Relaxed point defects in B4AsP3 (P3m1)

Each is one defect in a periodic cell, named by the atoms that it adds and removes. Nearby atoms may have rearranged, and its site needn't be the most stable one. Unless it was free, the lattice is the bulk crystal's, which may come from another functional.

One interstitial H atom (As14B56HP42, charge +1), loosely relaxed in r2SCAN+rVV10:
113
Lattice="-8.0777 -2.7982 0 -1.6155 -8.3946 0 0 0 21.4416" pbc="T T T"
H -6.888 -9.476 0.92
As -8.092 -6.535 2.067
As -4.843 -6.536 2.064
As -1.616 -6.53 2.071
As -6.457 -3.737 2.068
As -3.243 -3.747 2.064
As -1.615 -0.935 2.064
As -6.464 -9.333 2.446
B -3.229 -7.463 2.808
B -6.465 -7.407 2.844
B -8.075 -4.661 2.802
B -4.849 -4.669 2.809
B -1.621 -4.663 2.81
B -3.184 -1.896 2.839
B -8.129 -10.289 2.886
As -8.111 -10.277 4.944
As -3.24 -7.466 4.88
As -6.47 -7.442 4.923
As -8.08 -4.668 4.877
As -4.853 -4.667 4.881
As -1.619 -4.672 4.882
As -3.22 -1.878 4.923
B -6.475 -9.337 5.633
B -8.101 -6.531 5.635
B -4.847 -6.532 5.636
B -1.643 -6.534 5.645
B -6.472 -3.757 5.642
B -3.24 -3.754 5.632
B -1.612 -0.936 5.633
P -6.473 -9.337 7.595
P -8.095 -6.537 7.595
P -4.855 -6.538 7.595
P -1.634 -6.536 7.6
P -6.473 -3.748 7.597
P -3.244 -3.744 7.592
P -1.623 -0.941 7.593
B -8.088 -10.265 8.243
B -6.471 -7.463 8.242
B -3.24 -7.467 8.249
B -8.085 -4.668 8.247
B -4.854 -4.668 8.248
B -1.626 -4.667 8.248
B -3.237 -1.87 8.242
P -8.087 -10.263 10.221
P -6.471 -7.464 10.22
P -3.24 -7.466 10.224
P -8.087 -4.667 10.223
P -4.855 -4.667 10.224
P -1.624 -4.666 10.224
P -3.239 -1.869 10.22
B -6.475 -9.336 10.872
B -8.09 -6.538 10.875
B -4.86 -6.539 10.875
B -1.629 -6.538 10.875
B -6.475 -3.74 10.874
B -3.244 -3.74 10.875
B -1.628 -0.943 10.874
P -6.475 -9.336 12.85
P -8.091 -6.538 12.852
P -4.86 -6.538 12.852
P -1.629 -6.538 12.852
P -6.475 -3.74 12.851
P -3.244 -3.74 12.851
P -1.63 -0.941 12.851
B -8.087 -10.263 13.504
B -6.472 -7.464 13.505
B -3.241 -7.465 13.505
B -8.088 -4.666 13.503
B -4.855 -4.667 13.504
B -1.625 -4.666 13.504
B -3.24 -1.868 13.505
P -8.088 -10.264 15.481
P -6.472 -7.463 15.482
P -3.241 -7.465 15.481
P -8.089 -4.668 15.479
P -4.856 -4.668 15.48
P -1.626 -4.666 15.481
P -3.239 -1.87 15.482
B -6.474 -9.336 16.131
B -8.094 -6.538 16.137
B -4.859 -6.538 16.137
B -1.633 -6.537 16.132
B -6.477 -3.745 16.131
B -3.245 -3.742 16.138
B -1.628 -0.941 16.138
P -6.477 -9.336 18.104
P -8.097 -6.536 18.115
P -4.857 -6.536 18.114
P -1.637 -6.537 18.106
P -6.478 -3.75 18.106
P -3.244 -3.744 18.116
P -1.628 -0.939 18.116
B -8.101 -10.273 18.73
B -6.473 -7.455 18.756
B -3.241 -7.464 18.779
B -8.089 -4.667 18.778
B -4.856 -4.666 18.778
B -1.625 -4.669 18.779
B -3.236 -1.872 18.762
P -8.117 -10.284 20.692
P -6.47 -7.435 20.737
P -3.216 -1.885 20.747
P -3.235 -7.464 20.766
P -8.084 -4.667 20.765
P -4.854 -4.668 20.764
P -1.622 -4.669 20.765
B -6.474 -9.333 21.17
B -8.09 -6.54 21.413
B -4.853 -6.54 21.414
B -1.617 -6.54 21.409
B -6.468 -3.736 21.408
B -3.243 -3.745 21.412
B -1.625 -0.939 21.414

One interstitial H atom (As32B128HP96, charge -1), relaxed in r2SCAN+rVV10:
257
Lattice="12.9243 0 0 6.4622 11.1928 0 0 0 21.4416" pbc="T T T"
As 3.231 1.864 2.057
As 6.462 1.863 2.065
As 9.693 1.862 2.057
As 12.925 1.867 2.068
As 4.846 4.663 2.065
As 8.078 4.662 2.065
As 11.309 4.661 2.067
As 14.54 4.661 2.068
As 6.461 7.461 2.057
As 9.693 7.46 2.068
As 12.924 7.459 2.069
As 16.155 7.46 2.068
As 8.081 10.256 2.069
As 11.309 10.259 2.067
As 14.54 10.258 2.068
As 17.766 10.256 2.069
B 1.618 0.932 2.797
B 4.846 0.934 2.797
B 8.08 0.933 2.798
B 11.309 0.932 2.797
B 3.233 3.728 2.797
B 6.463 3.73 2.796
B 9.694 3.727 2.797
B 12.925 3.73 2.803
B 4.849 6.529 2.798
B 8.076 6.529 2.797
B 11.309 6.527 2.8
B 14.541 6.527 2.8
B 6.462 9.325 2.798
B 9.695 9.326 2.804
B 12.925 9.327 2.799
B 16.155 9.325 2.804
As 1.617 0.931 4.865
As 4.847 0.932 4.865
As 8.079 0.931 4.866
As 11.309 0.931 4.865
As 3.232 3.729 4.866
As 6.463 3.73 4.865
As 9.694 3.728 4.865
As 12.925 3.731 4.869
As 4.848 6.528 4.866
As 8.077 6.528 4.866
As 11.308 6.527 4.868
As 14.54 6.527 4.868
As 6.463 9.325 4.865
As 9.695 9.326 4.87
As 12.925 9.326 4.868
As 16.154 9.325 4.87
B 3.231 1.863 5.613
B 6.462 1.863 5.612
B 9.694 1.863 5.613
B 12.924 1.863 5.613
B 4.847 4.662 5.612
B 8.078 4.661 5.612
B 11.308 4.661 5.614
B 14.541 4.661 5.614
B 6.462 7.46 5.614
B 9.692 7.459 5.614
B 12.924 7.46 5.613
B 16.155 7.459 5.614
B 8.077 10.258 5.613
B 11.309 10.259 5.614
B 14.539 10.259 5.614
B 17.771 10.258 5.613
P 3.231 1.864 7.573
P 6.462 1.864 7.572
P 9.693 1.864 7.572
P 12.924 1.864 7.572
P 4.847 4.662 7.572
P 8.078 4.662 7.572
P 11.308 4.662 7.573
P 14.54 4.662 7.573
P 6.462 7.46 7.573
P 9.693 7.46 7.573
P 12.924 7.46 7.573
P 16.156 7.46 7.573
P 8.077 10.259 7.573
P 11.309 10.259 7.573
P 14.539 10.259 7.573
P 17.771 10.258 7.572
B 1.616 0.932 8.233
B 4.847 0.933 8.232
B 8.078 0.932 8.232
B 11.31 0.932 8.232
B 3.232 3.73 8.232
B 6.463 3.73 8.231
B 9.694 3.73 8.232
B 12.925 3.73 8.232
B 4.847 6.528 8.233
B 8.078 6.528 8.233
B 11.309 6.528 8.232
B 14.541 6.528 8.232
B 6.463 9.327 8.233
B 9.694 9.327 8.232
B 12.925 9.327 8.232
B 16.156 9.327 8.232
P 1.616 0.932 10.212
P 4.847 0.933 10.212
P 8.078 0.933 10.212
P 11.309 0.932 10.212
P 3.232 3.73 10.212
P 6.463 3.73 10.212
P 9.694 3.73 10.212
P 12.925 3.73 10.212
P 4.847 6.529 10.213
P 8.078 6.529 10.213
P 11.309 6.529 10.212
P 14.54 6.529 10.212
P 6.463 9.327 10.212
P 9.693 9.327 10.212
P 12.925 9.327 10.212
P 16.156 9.327 10.212
B 3.23 1.864 10.872
B 6.462 1.865 10.872
B 9.693 1.864 10.872
B 12.924 1.864 10.872
B 4.846 4.662 10.872
B 8.077 4.662 10.872
B 11.308 4.662 10.872
B 14.539 4.662 10.871
B 6.462 7.461 10.873
B 9.693 7.461 10.872
B 12.924 7.461 10.872
B 16.155 7.461 10.872
B 8.077 10.259 10.873
B 11.308 10.259 10.872
B 14.539 10.259 10.871
B 17.77 10.259 10.872
P 3.23 1.864 12.854
P 6.462 1.864 12.853
P 9.693 1.864 12.854
P 12.924 1.864 12.854
P 4.846 4.663 12.853
P 8.078 4.663 12.853
P 11.309 4.662 12.853
P 14.54 4.663 12.853
P 6.462 7.461 12.854
P 9.693 7.461 12.853
P 12.924 7.461 12.853
P 16.155 7.461 12.853
P 8.077 10.259 12.854
P 11.308 10.259 12.853
P 14.539 10.259 12.853
P 17.771 10.259 12.854
B 1.616 0.932 13.515
B 4.848 0.932 13.512
B 8.078 0.932 13.512
B 11.31 0.932 13.514
B 3.232 3.731 13.513
B 6.463 3.731 13.513
B 9.694 3.731 13.512
B 12.925 3.731 13.513
B 4.847 6.528 13.513
B 8.079 6.528 13.513
B 11.309 6.529 13.513
B 14.54 6.529 13.512
B 6.463 9.327 13.514
B 9.694 9.327 13.513
B 12.925 9.327 13.512
B 16.155 9.327 13.512
P 1.617 0.932 15.497
P 4.847 0.933 15.494
P 8.077 0.933 15.494
P 11.309 0.933 15.497
P 3.232 3.73 15.495
P 6.462 3.731 15.496
P 9.693 3.73 15.494
P 12.925 3.73 15.495
P 4.847 6.528 15.495
P 8.077 6.529 15.495
P 11.309 6.528 15.495
P 14.54 6.528 15.495
P 6.462 9.326 15.497
P 9.693 9.327 15.495
P 12.924 9.327 15.495
P 16.156 9.327 15.494
B 3.234 1.866 16.154
B 6.461 1.864 16.154
B 9.688 1.866 16.153
B 12.924 1.866 16.156
B 4.846 4.663 16.155
B 8.078 4.663 16.154
B 11.308 4.662 16.154
B 14.539 4.662 16.154
B 6.461 7.456 16.154
B 9.693 7.461 16.154
B 12.924 7.46 16.154
B 16.154 7.46 16.154
B 8.08 10.257 16.155
B 11.309 10.259 16.154
B 14.539 10.258 16.154
B 17.767 10.257 16.155
P 3.237 1.868 18.134
P 6.462 1.863 18.137
P 9.688 1.863 18.133
P 12.925 1.866 18.138
P 4.845 4.664 18.138
P 8.08 4.663 18.137
P 11.308 4.662 18.136
P 14.54 4.661 18.136
P 6.46 7.457 18.133
P 9.692 7.461 18.137
P 12.924 7.46 18.136
P 16.154 7.459 18.137
P 8.08 10.258 18.137
P 11.31 10.26 18.137
P 14.538 10.259 18.136
P 17.766 10.256 18.137
B 1.612 0.929 18.793
B 4.848 0.935 18.793
B 8.078 0.933 18.793
B 11.315 0.928 18.791
B 3.234 3.731 18.793
B 6.463 3.731 18.793
B 9.694 3.728 18.792
B 12.925 3.732 18.793
B 4.848 6.529 18.793
B 8.077 6.529 18.792
B 11.308 6.528 18.793
B 14.542 6.526 18.793
B 6.462 9.334 18.79
B 9.697 9.327 18.793
B 12.925 9.328 18.792
B 16.151 9.324 18.793
H 6.47 11.185 19.979
P 6.46 9.389 20.748
P 1.574 0.906 20.752
P 4.84 0.937 20.779
P 8.085 0.935 20.78
P 11.355 0.904 20.752
P 3.233 3.723 20.779
P 6.464 3.731 20.778
P 9.697 3.72 20.777
P 12.926 3.734 20.779
P 4.854 6.536 20.779
P 8.072 6.535 20.778
P 11.307 6.528 20.778
P 14.542 6.526 20.778
P 9.699 9.326 20.779
P 12.925 9.33 20.778
P 16.149 9.323 20.779
B 9.707 1.849 21.41
B 3.22 1.857 21.409
B 6.462 1.86 21.414
B 12.926 1.88 21.428
B 4.844 4.666 21.414
B 8.083 4.664 21.413
B 11.308 4.663 21.416
B 14.541 4.662 21.417
B 6.459 7.483 21.41
B 9.693 7.46 21.417
B 12.924 7.46 21.417
B 16.153 7.458 21.417
B 17.75 10.249 21.429
B 8.094 10.251 21.429
B 11.311 10.259 21.416
B 14.536 10.258 21.417

One interstitial H atom (As32B128HP96, atomic moments summing to 0.6 μB), loosely relaxed in r2SCAN+rVV10:
257
Lattice="12.9243 0 0 6.4622 11.1928 0 0 0 21.4416" pbc="T T T"
As 3.219 1.868 2.075
As 6.45 1.868 2.07
As 9.683 1.867 2.066
As 12.915 1.871 2.066
As 4.842 4.667 2.072
As 8.073 4.665 2.072
As 11.302 4.67 2.069
As 14.543 4.67 2.063
As 6.457 7.463 2.072
As 9.684 7.468 2.07
As 12.917 7.468 2.071
As 16.15 7.463 2.068
As 8.07 10.266 2.074
As 11.299 10.265 2.073
As 14.531 10.262 2.07
As 17.765 10.253 2.063
B 1.603 0.937 2.812
B 4.834 0.936 2.807
B 8.064 0.934 2.798
B 11.3 0.923 2.784
B 3.228 3.732 2.807
B 6.457 3.732 2.804
B 9.69 3.73 2.801
B 12.927 3.74 2.784
B 4.84 6.531 2.805
B 8.072 6.53 2.805
B 11.3 6.538 2.799
B 14.533 6.533 2.801
B 6.457 9.327 2.806
B 9.684 9.333 2.808
B 12.915 9.332 2.804
B 16.147 9.327 2.801
As 11.259 0.893 4.839
As 12.937 3.79 4.841
As 4.817 0.936 4.875
As 8.042 0.931 4.864
As 1.566 0.955 4.88
As 3.237 3.736 4.877
As 6.465 3.733 4.873
As 9.7 3.724 4.866
As 4.839 6.532 4.875
As 8.075 6.523 4.874
As 14.532 6.539 4.87
As 11.294 6.551 4.866
As 6.457 9.322 4.875
As 9.677 9.343 4.876
As 12.917 9.33 4.872
As 16.142 9.325 4.87
B 3.192 1.873 5.626
B 6.436 1.87 5.62
B 9.661 1.851 5.602
B 4.852 4.667 5.62
B 8.086 4.658 5.621
B 11.308 4.692 5.605
B 14.555 4.678 5.619
B 6.46 7.457 5.62
B 9.679 7.475 5.62
B 12.914 7.467 5.619
B 16.147 7.465 5.619
B 17.764 10.244 5.619
B 8.056 10.283 5.626
B 11.299 10.265 5.62
B 14.53 10.264 5.619
B 12.737 1.976 5.715
H 11.704 2.554 6.3
P 12.965 1.845 7.644
P 3.236 1.864 7.587
P 6.465 1.864 7.58
P 9.71 1.861 7.568
P 4.849 4.662 7.58
P 8.08 4.661 7.581
P 11.32 4.654 7.572
P 14.547 4.663 7.581
P 6.465 7.461 7.58
P 9.695 7.459 7.579
P 12.924 7.462 7.58
P 16.156 7.46 7.579
P 8.081 10.259 7.587
P 11.307 10.261 7.58
P 14.539 10.261 7.579
P 17.773 10.255 7.581
B 4.853 0.933 8.24
B 8.087 0.933 8.233
B 3.237 3.729 8.242
B 6.465 3.729 8.238
B 9.699 3.727 8.229
B 4.85 6.528 8.237
B 8.081 6.527 8.238
B 11.315 6.523 8.236
B 14.542 6.529 8.236
B 6.466 9.325 8.241
B 9.695 9.322 8.24
B 12.925 9.328 8.237
B 16.157 9.325 8.236
B 1.649 0.917 8.272
B 11.326 0.921 8.251
B 12.942 3.726 8.252
P 1.629 0.925 10.24
P 4.852 0.932 10.221
P 8.082 0.931 10.214
P 11.312 0.926 10.226
P 3.236 3.73 10.223
P 6.467 3.729 10.219
P 9.7 3.727 10.213
P 12.932 3.731 10.227
P 4.849 6.528 10.218
P 8.081 6.525 10.218
P 11.312 6.526 10.216
P 14.542 6.528 10.217
P 6.465 9.324 10.222
P 9.697 9.323 10.221
P 12.927 9.326 10.217
P 16.157 9.325 10.217
B 3.239 1.864 10.886
B 6.467 1.863 10.877
B 9.697 1.862 10.876
B 12.93 1.862 10.884
B 4.851 4.662 10.878
B 8.083 4.66 10.876
B 11.312 4.661 10.877
B 14.545 4.664 10.881
B 6.465 7.458 10.878
B 9.696 7.458 10.877
B 12.926 7.46 10.875
B 16.157 7.461 10.876
B 8.082 10.253 10.886
B 11.311 10.258 10.878
B 14.542 10.259 10.875
B 17.773 10.255 10.881
P 3.236 1.865 12.864
P 6.465 1.864 12.858
P 9.696 1.864 12.857
P 12.928 1.863 12.864
P 4.85 4.662 12.859
P 8.082 4.661 12.858
P 11.311 4.662 12.858
P 14.544 4.663 12.861
P 6.465 7.46 12.859
P 9.696 7.459 12.859
P 12.927 7.46 12.857
P 16.157 7.46 12.857
P 8.08 10.256 12.864
P 11.311 10.259 12.859
P 14.542 10.259 12.856
P 17.773 10.257 12.86
B 1.62 0.931 13.521
B 4.851 0.932 13.519
B 8.081 0.931 13.515
B 11.311 0.93 13.518
B 3.235 3.731 13.519
B 6.466 3.73 13.517
B 9.697 3.729 13.516
B 12.928 3.73 13.518
B 4.849 6.528 13.517
B 8.081 6.527 13.517
B 11.312 6.528 13.516
B 14.543 6.529 13.517
B 6.464 9.325 13.52
B 9.697 9.325 13.519
B 12.927 9.326 13.516
B 16.157 9.326 13.517
P 1.617 0.932 15.502
P 4.848 0.932 15.499
P 8.078 0.932 15.497
P 11.31 0.932 15.499
P 3.233 3.731 15.5
P 6.463 3.731 15.498
P 9.694 3.73 15.497
P 12.925 3.73 15.499
P 4.848 6.529 15.498
P 8.079 6.528 15.498
P 11.309 6.529 15.497
P 14.54 6.529 15.498
P 6.463 9.326 15.5
P 9.694 9.327 15.499
P 12.924 9.327 15.497
P 16.156 9.327 15.498
B 3.231 1.865 16.158
B 6.462 1.865 16.157
B 9.693 1.865 16.155
B 12.924 1.865 16.158
B 4.847 4.664 16.157
B 8.078 4.663 16.157
B 11.308 4.664 16.156
B 14.54 4.664 16.156
B 6.462 7.461 16.157
B 9.693 7.461 16.157
B 12.924 7.462 16.156
B 16.155 7.461 16.156
B 8.077 10.259 16.158
B 11.308 10.26 16.157
B 14.539 10.26 16.155
B 17.77 10.259 16.156
P 3.229 1.867 18.139
P 6.46 1.867 18.138
P 9.691 1.866 18.136
P 12.922 1.866 18.139
P 4.845 4.665 18.138
P 8.076 4.664 18.138
P 11.307 4.665 18.136
P 14.538 4.665 18.137
P 6.46 7.462 18.138
P 9.691 7.463 18.138
P 12.922 7.463 18.136
P 16.154 7.462 18.136
P 8.075 10.261 18.139
P 11.307 10.261 18.138
P 14.538 10.26 18.136
P 17.769 10.26 18.137
B 1.613 0.934 18.797
B 4.844 0.934 18.796
B 8.075 0.933 18.794
B 11.306 0.933 18.794
B 3.23 3.733 18.795
B 6.46 3.732 18.796
B 9.692 3.732 18.794
B 12.923 3.733 18.795
B 4.845 6.53 18.796
B 8.076 6.53 18.796
B 11.307 6.531 18.795
B 14.538 6.531 18.794
B 6.46 9.328 18.795
B 9.691 9.329 18.796
B 12.922 9.329 18.795
B 16.153 9.328 18.794
P 1.61 0.936 20.78
P 4.84 0.935 20.78
P 8.071 0.934 20.777
P 11.304 0.934 20.778
P 3.228 3.733 20.779
P 6.459 3.733 20.78
P 9.69 3.733 20.778
P 12.92 3.734 20.778
P 4.844 6.531 20.78
P 8.074 6.53 20.78
P 11.304 6.533 20.779
P 14.536 6.532 20.777
P 6.458 9.328 20.778
P 9.688 9.331 20.78
P 12.919 9.33 20.779
P 16.151 9.329 20.777
B 3.223 1.869 21.423
B 6.454 1.868 21.421
B 9.686 1.867 21.418
B 12.917 1.868 21.42
B 4.843 4.666 21.423
B 8.074 4.665 21.423
B 11.304 4.668 21.42
B 14.538 4.668 21.417
B 6.458 7.463 21.422
B 9.687 7.466 21.422
B 12.919 7.465 21.421
B 16.151 7.464 21.419
B 8.07 10.264 21.423
B 11.302 10.263 21.423
B 14.534 10.262 21.42
B 17.766 10.258 21.417
